Relaxed structures from a DFT study of Zn(C2H5)(hfac) adsorbed on Cu(111)

They can include metastable forms and reference structures, such as a clean host or a free molecule. Learned potentials proposed many of the starting structures, and made any amorphous part.

A slab (C7Cu100F6H6O2Zn), relaxed in rev-vdW-DF2 with the first 50 atoms held:
122
Lattice="12.7551 0 0 -6.3776 11.0463 0 0 0 25" pbc="T T F"
Cu 1.275 0.736 6
Cu 3.826 0.736 6
Cu 6.378 0.736 6
Cu 8.929 0.736 6
Cu 11.48 0.736 6
Cu 0 2.946 6
Cu 2.551 2.946 6
Cu 5.102 2.946 6
Cu 7.653 2.946 6
Cu 10.204 2.946 6
Cu -1.276 5.155 6
Cu 1.275 5.155 6
Cu 3.826 5.155 6
Cu 6.378 5.155 6
Cu 8.929 5.155 6
Cu -2.551 7.364 6
Cu 0 7.364 6
Cu 2.551 7.364 6
Cu 5.102 7.364 6
Cu 7.653 7.364 6
Cu -3.827 9.573 6
Cu -1.276 9.573 6
Cu 1.275 9.573 6
Cu 3.826 9.573 6
Cu 6.378 9.573 6
Cu 0 0 8.083
Cu 2.551 0 8.083
Cu 5.102 0 8.083
Cu 7.653 0 8.083
Cu 10.204 0 8.083
Cu -1.276 2.209 8.083
Cu 1.276 2.209 8.083
Cu 3.826 2.209 8.083
Cu 6.378 2.209 8.083
Cu 8.929 2.209 8.083
Cu -2.551 4.418 8.083
Cu 0 4.418 8.083
Cu 2.551 4.418 8.083
Cu 5.102 4.418 8.083
Cu 7.653 4.418 8.083
Cu -3.827 6.628 8.083
Cu -1.276 6.628 8.083
Cu 1.275 6.628 8.083
Cu 3.826 6.628 8.083
Cu 6.378 6.628 8.083
Cu -5.102 8.837 8.083
Cu -2.551 8.837 8.083
Cu 0 8.837 8.083
Cu 2.551 8.837 8.083
Cu 5.102 8.837 8.083
Cu 3.822 3.679 10.149
Cu -2.556 5.893 10.148
Cu 2.546 5.895 10.146
Cu 5.103 5.893 10.146
Cu 7.651 5.892 10.15
Cu -3.831 8.101 10.147
Cu 6.376 8.099 10.146
Cu 0.001 1.471 10.158
Cu 2.545 1.47 10.156
Cu 5.098 1.474 10.152
Cu 7.649 1.474 10.152
Cu 10.2 1.475 10.151
Cu -1.275 3.679 10.153
Cu 1.272 3.686 10.151
Cu 6.375 3.683 10.151
Cu 8.926 3.683 10.152
Cu -0.002 5.894 10.152
Cu -1.279 8.103 10.152
Cu 1.273 8.103 10.152
Cu 3.825 8.102 10.151
Cu -5.105 10.322 10.166
Cu -2.554 10.312 10.152
Cu -0.003 10.312 10.153
Cu 2.548 10.312 10.152
Cu 5.099 10.313 10.15
Cu 3.825 0.738 12.215
Cu 6.372 0.739 12.217
Cu 8.919 0.739 12.216
Cu 11.462 0.737 12.207
Cu 5.097 2.949 12.209
Cu 7.647 2.948 12.216
Cu 10.198 2.947 12.213
Cu -0.001 2.953 12.227
Cu 2.543 2.954 12.216
Cu -1.284 5.16 12.196
Cu 1.273 5.171 12.219
Cu 3.822 5.164 12.186
Cu 6.372 5.158 12.21
Cu 8.92 5.157 12.212
Cu -2.557 7.366 12.212
Cu -0.007 7.37 12.215
Cu 2.545 7.372 12.215
Cu 5.094 7.365 12.214
Cu 7.646 7.364 12.213
Cu -3.827 9.565 12.203
Cu -1.28 9.576 12.218
Cu 1.269 9.577 12.217
Cu 3.817 9.574 12.214
Cu 6.364 9.561 12.194
Cu 1.271 0.738 12.264
Zn 1.307 2.024 14.438
H -4.984 10.418 14.691
H 5.279 10.944 14.787
O 2.867 3.145 15.166
O -0.009 3.429 15.195
C 1.007 0.215 15.283
F -1.997 5.173 15.326
F 5.168 4.423 15.37
C 2.774 4.36 15.502
C 0.325 4.606 15.509
C 1.617 5.149 15.595
F 4.148 6.337 15.637
F -0.606 6.829 15.646
C 12.304 0.022 15.674
C 4.106 5.017 15.944
C -0.848 5.525 15.933
H 1.723 6.195 15.874
H 1.67 0.328 16.16
H 11.908 0.873 16.248
H 5.797 10.159 16.289
F 4.243 4.905 17.288
F -1.039 5.429 17.272

A slab (C7Cu100F6H6O2Zn), relaxed in rev-vdW-DF2 with the first 50 atoms held:
122
Lattice="12.7551 0 0 -6.3776 11.0463 0 0 0 25" pbc="T T F"
Cu 1.275 0.736 6
Cu 3.826 0.736 6
Cu 6.378 0.736 6
Cu 8.929 0.736 6
Cu 11.48 0.736 6
Cu 0 2.946 6
Cu 2.551 2.946 6
Cu 5.102 2.946 6
Cu 7.653 2.946 6
Cu 10.204 2.946 6
Cu -1.276 5.155 6
Cu 1.275 5.155 6
Cu 3.826 5.155 6
Cu 6.378 5.155 6
Cu 8.929 5.155 6
Cu -2.551 7.364 6
Cu 0 7.364 6
Cu 2.551 7.364 6
Cu 5.102 7.364 6
Cu 7.653 7.364 6
Cu -3.827 9.573 6
Cu -1.276 9.573 6
Cu 1.275 9.573 6
Cu 3.826 9.573 6
Cu 6.378 9.573 6
Cu 0 0 8.083
Cu 2.551 0 8.083
Cu 5.102 0 8.083
Cu 7.653 0 8.083
Cu 10.204 0 8.083
Cu -1.276 2.209 8.083
Cu 1.276 2.209 8.083
Cu 3.826 2.209 8.083
Cu 6.378 2.209 8.083
Cu 8.929 2.209 8.083
Cu -2.551 4.418 8.083
Cu 0 4.418 8.083
Cu 2.551 4.418 8.083
Cu 5.102 4.418 8.083
Cu 7.653 4.418 8.083
Cu -3.827 6.628 8.083
Cu -1.276 6.628 8.083
Cu 1.275 6.628 8.083
Cu 3.826 6.628 8.083
Cu 6.378 6.628 8.083
Cu -5.102 8.837 8.083
Cu -2.551 8.837 8.083
Cu 0 8.837 8.083
Cu 2.551 8.837 8.083
Cu 5.102 8.837 8.083
Cu 2.549 1.471 10.146
Cu 5.098 1.473 10.147
Cu 1.272 3.684 10.15
Cu 6.373 8.097 10.149
Cu -5.102 10.312 10.146
Cu -2.553 10.31 10.149
Cu -0.005 10.312 10.147
Cu 5.097 10.313 10.147
Cu -0.002 1.474 10.15
Cu 7.649 1.475 10.152
Cu 10.201 1.475 10.152
Cu -1.279 3.684 10.152
Cu 3.824 3.694 10.166
Cu 6.374 3.684 10.152
Cu 8.925 3.684 10.153
Cu -2.555 5.892 10.152
Cu -0.004 5.893 10.15
Cu 2.552 5.889 10.159
Cu 5.096 5.889 10.156
Cu 7.649 5.893 10.152
Cu -3.829 8.101 10.151
Cu -1.279 8.101 10.152
Cu 1.276 8.097 10.153
Cu 3.823 8.104 10.152
Cu 2.549 10.312 10.151
Cu 1.268 0.737 12.213
Cu 3.82 0.736 12.213
Cu 6.371 0.738 12.212
Cu 8.921 0.742 12.215
Cu 11.474 0.743 12.215
Cu -0.01 2.946 12.214
Cu 2.537 2.934 12.194
Cu 5.101 2.937 12.203
Cu 7.648 2.949 12.218
Cu 10.197 2.949 12.217
Cu -1.285 5.157 12.216
Cu 1.259 5.155 12.207
Cu 6.377 5.157 12.215
Cu 8.923 5.157 12.217
Cu -2.557 7.366 12.216
Cu -0.007 7.365 12.212
Cu 2.549 7.372 12.227
Cu 5.094 7.373 12.217
Cu 7.648 7.367 12.209
Cu -3.832 9.576 12.21
Cu -1.284 9.576 12.21
Cu 1.267 9.579 12.194
Cu 3.822 9.59 12.221
Cu 6.373 9.582 12.186
Cu 3.822 5.157 12.264
Zn 3.854 6.439 14.443
H 4.026 3.79 14.669
H 1.519 4.245 14.792
O 5.367 7.62 15.172
O 2.482 7.796 15.19
C 3.619 4.614 15.273
F 0.432 9.472 15.312
F -5.141 8.997 15.365
C 5.227 8.83 15.509
C 2.77 8.983 15.51
C 4.04 9.574 15.602
F 8.137 0.123 15.673
C 2.171 4.37 15.675
F -6.238 10.862 15.666
C 1.562 9.854 15.936
H 4.106 10.622 15.885
C 6.532 9.537 15.953
H 4.287 4.739 16.145
H 2.075 3.446 16.273
H 1.757 5.198 16.269
F 6.681 9.41 17.295
F 1.363 9.728 17.271

A slab (C7Cu100F6H6O2Zn), relaxed in rev-vdW-DF2 with the first 50 atoms held:
122
Lattice="12.7551 0 0 -6.3776 11.0463 0 0 0 25" pbc="T T F"
Cu 1.275 0.736 6
Cu 3.826 0.736 6
Cu 6.378 0.736 6
Cu 8.929 0.736 6
Cu 11.48 0.736 6
Cu 0 2.946 6
Cu 2.551 2.946 6
Cu 5.102 2.946 6
Cu 7.653 2.946 6
Cu 10.204 2.946 6
Cu -1.276 5.155 6
Cu 1.275 5.155 6
Cu 3.826 5.155 6
Cu 6.378 5.155 6
Cu 8.929 5.155 6
Cu -2.551 7.364 6
Cu 0 7.364 6
Cu 2.551 7.364 6
Cu 5.102 7.364 6
Cu 7.653 7.364 6
Cu -3.827 9.573 6
Cu -1.276 9.573 6
Cu 1.275 9.573 6
Cu 3.826 9.573 6
Cu 6.378 9.573 6
Cu 0 0 8.083
Cu 2.551 0 8.083
Cu 5.102 0 8.083
Cu 7.653 0 8.083
Cu 10.204 0 8.083
Cu -1.276 2.209 8.083
Cu 1.276 2.209 8.083
Cu 3.826 2.209 8.083
Cu 6.378 2.209 8.083
Cu 8.929 2.209 8.083
Cu -2.551 4.418 8.083
Cu 0 4.418 8.083
Cu 2.551 4.418 8.083
Cu 5.102 4.418 8.083
Cu 7.653 4.418 8.083
Cu -3.827 6.628 8.083
Cu -1.276 6.628 8.083
Cu 1.275 6.628 8.083
Cu 3.826 6.628 8.083
Cu 6.378 6.628 8.083
Cu -5.102 8.837 8.083
Cu -2.551 8.837 8.083
Cu 0 8.837 8.083
Cu 2.551 8.837 8.083
Cu 5.102 8.837 8.083
Cu -0.005 1.47 10.121
Cu 5.097 1.473 10.149
Cu 7.65 1.472 10.149
Cu 6.374 3.681 10.146
Cu 5.094 5.889 10.142
Cu 7.651 5.889 10.139
Cu -3.836 8.099 10.141
Cu -1.282 8.107 10.145
Cu 1.275 8.108 10.139
Cu 3.824 8.098 10.146
Cu 6.371 8.095 10.142
Cu -5.109 10.302 10.138
Cu -2.561 10.316 10.148
Cu -0.005 10.316 10.148
Cu 2.551 10.316 10.144
Cu 5.098 10.302 10.135
Cu 2.535 1.489 10.171
Cu 10.205 1.492 10.17
Cu -1.278 3.705 10.213
Cu 1.281 3.707 10.155
Cu 3.807 3.679 10.174
Cu 8.947 3.671 10.179
Cu -2.537 5.888 10.175
Cu -0.011 5.891 10.177
Cu 2.537 5.896 10.157
Cu 0.032 2.867 12.122
Cu 1.264 0.669 12.198
Cu 3.819 0.733 12.216
Cu 6.368 0.745 12.215
Cu 8.919 0.731 12.211
Cu 11.478 0.692 12.187
Cu 5.101 2.945 12.213
Cu 7.637 2.94 12.204
Cu 3.832 5.174 12.197
Cu 6.364 5.157 12.197
Cu 8.901 5.169 12.181
Cu -2.577 7.412 12.2
Cu 2.555 7.405 12.205
Cu 5.095 7.364 12.206
Cu 7.637 7.365 12.205
Cu -0.006 7.453 12.189
Cu 6.365 9.544 12.208
Cu -3.837 9.572 12.212
Cu -1.288 9.603 12.214
Cu 1.272 9.604 12.212
Cu 3.816 9.575 12.202
Cu 2.567 2.929 12.274
Cu 10.205 2.914 12.321
Cu -1.305 5.25 12.327
Cu 1.282 5.255 12.26
O 1.028 3.245 13.977
C 0.896 4.593 14.202
O 10.893 3.161 14.411
Zn -0.403 1.732 14.466
C -0.431 5.148 14.463
C -1.637 4.452 14.593
H 5.846 9.546 14.692
H -0.438 6.182 14.815
F 3.193 4.689 14.922
F 8.758 4.789 14.915
C 1.932 5.093 15.212
F 1.942 6.446 15.316
F -2.695 6.506 15.3
C -2.766 5.154 15.353
H 1.131 0.161 15.666
C 5.656 10.051 15.658
H 4.568 10.192 15.737
C 0.045 0.315 15.768
H 5.959 9.344 16.449
F 1.649 4.601 16.452
H -0.134 0.808 16.738
F -2.7 4.799 16.662

A slab (C7Cu100F6H6O2Zn), relaxed in rev-vdW-DF2 with the first 50 atoms held:
122
Lattice="12.7551 0 0 -6.3776 11.0463 0 0 0 25" pbc="T T F"
Cu 1.275 0.736 6
Cu 3.826 0.736 6
Cu 6.378 0.736 6
Cu 8.929 0.736 6
Cu 11.48 0.736 6
Cu 0 2.946 6
Cu 2.551 2.946 6
Cu 5.102 2.946 6
Cu 7.653 2.946 6
Cu 10.204 2.946 6
Cu -1.276 5.155 6
Cu 1.275 5.155 6
Cu 3.826 5.155 6
Cu 6.378 5.155 6
Cu 8.929 5.155 6
Cu -2.551 7.364 6
Cu 0 7.364 6
Cu 2.551 7.364 6
Cu 5.102 7.364 6
Cu 7.653 7.364 6
Cu -3.827 9.573 6
Cu -1.276 9.573 6
Cu 1.275 9.573 6
Cu 3.826 9.573 6
Cu 6.378 9.573 6
Cu 0 0 8.083
Cu 2.551 0 8.083
Cu 5.102 0 8.083
Cu 7.653 0 8.083
Cu 10.204 0 8.083
Cu -1.276 2.209 8.083
Cu 1.276 2.209 8.083
Cu 3.826 2.209 8.083
Cu 6.378 2.209 8.083
Cu 8.929 2.209 8.083
Cu -2.551 4.418 8.083
Cu 0 4.418 8.083
Cu 2.551 4.418 8.083
Cu 5.102 4.418 8.083
Cu 7.653 4.418 8.083
Cu -3.827 6.628 8.083
Cu -1.276 6.628 8.083
Cu 1.275 6.628 8.083
Cu 3.826 6.628 8.083
Cu 6.378 6.628 8.083
Cu -5.102 8.837 8.083
Cu -2.551 8.837 8.083
Cu 0 8.837 8.083
Cu 2.551 8.837 8.083
Cu 5.102 8.837 8.083
Cu 10.202 1.471 10.147
Cu -1.276 3.687 10.149
Cu 8.923 3.683 10.145
Cu -2.555 5.893 10.15
Cu 3.825 8.104 10.147
Cu 6.375 8.103 10.149
Cu -2.556 10.312 10.15
Cu 2.551 10.311 10.148
Cu 5.101 10.311 10.15
Cu -0.002 1.474 10.151
Cu 2.548 1.475 10.152
Cu 5.099 1.474 10.152
Cu 7.651 1.473 10.151
Cu 1.272 3.684 10.152
Cu 3.824 3.683 10.152
Cu 6.374 3.682 10.152
Cu -0.001 5.899 10.154
Cu 2.549 5.892 10.15
Cu 5.099 5.893 10.152
Cu 7.65 5.892 10.152
Cu -3.824 8.101 10.155
Cu -1.275 8.101 10.156
Cu 1.264 8.098 10.167
Cu -5.105 10.312 10.152
Cu -0.004 10.31 10.152
Cu 1.271 0.739 12.215
Cu 3.82 0.742 12.216
Cu 6.372 0.742 12.217
Cu 8.924 0.742 12.216
Cu 11.474 0.739 12.21
Cu -0.005 2.948 12.209
Cu 2.546 2.949 12.217
Cu 5.096 2.948 12.216
Cu 7.645 2.945 12.215
Cu 10.194 2.945 12.191
Cu 8.917 5.146 12.213
Cu -1.284 5.159 12.214
Cu 1.274 5.155 12.211
Cu 3.824 5.155 12.216
Cu 6.371 5.155 12.214
Cu -2.558 7.359 12.23
Cu 2.559 7.366 12.202
Cu 5.098 7.367 12.212
Cu 7.645 7.367 12.201
Cu -3.832 9.578 12.213
Cu -1.288 9.586 12.207
Cu 1.278 9.59 12.201
Cu 3.823 9.578 12.214
Cu 6.371 9.579 12.212
Cu -0.007 7.371 12.257
Zn -1.07 6.693 14.444
H 0.657 8.701 14.648
H 2.18 6.679 14.833
O -1.101 4.769 15.188
O -2.969 6.971 15.186
F 7.218 7.61 15.291
C 0.377 7.835 15.268
F -0.862 2.141 15.365
C -2.153 4.155 15.522
C 9.007 6.03 15.511
C 9.295 4.66 15.615
F 9.744 1.906 15.68
F 6.65 5.533 15.661
C 1.591 7.025 15.7
H 8.494 3.981 15.898
C 7.584 6.479 15.926
C 10.817 2.685 15.962
H -0.199 8.225 16.127
H 1.313 6.13 16.278
H 2.268 7.63 16.33
F 11.017 2.638 17.302
F 7.555 6.723 17.258
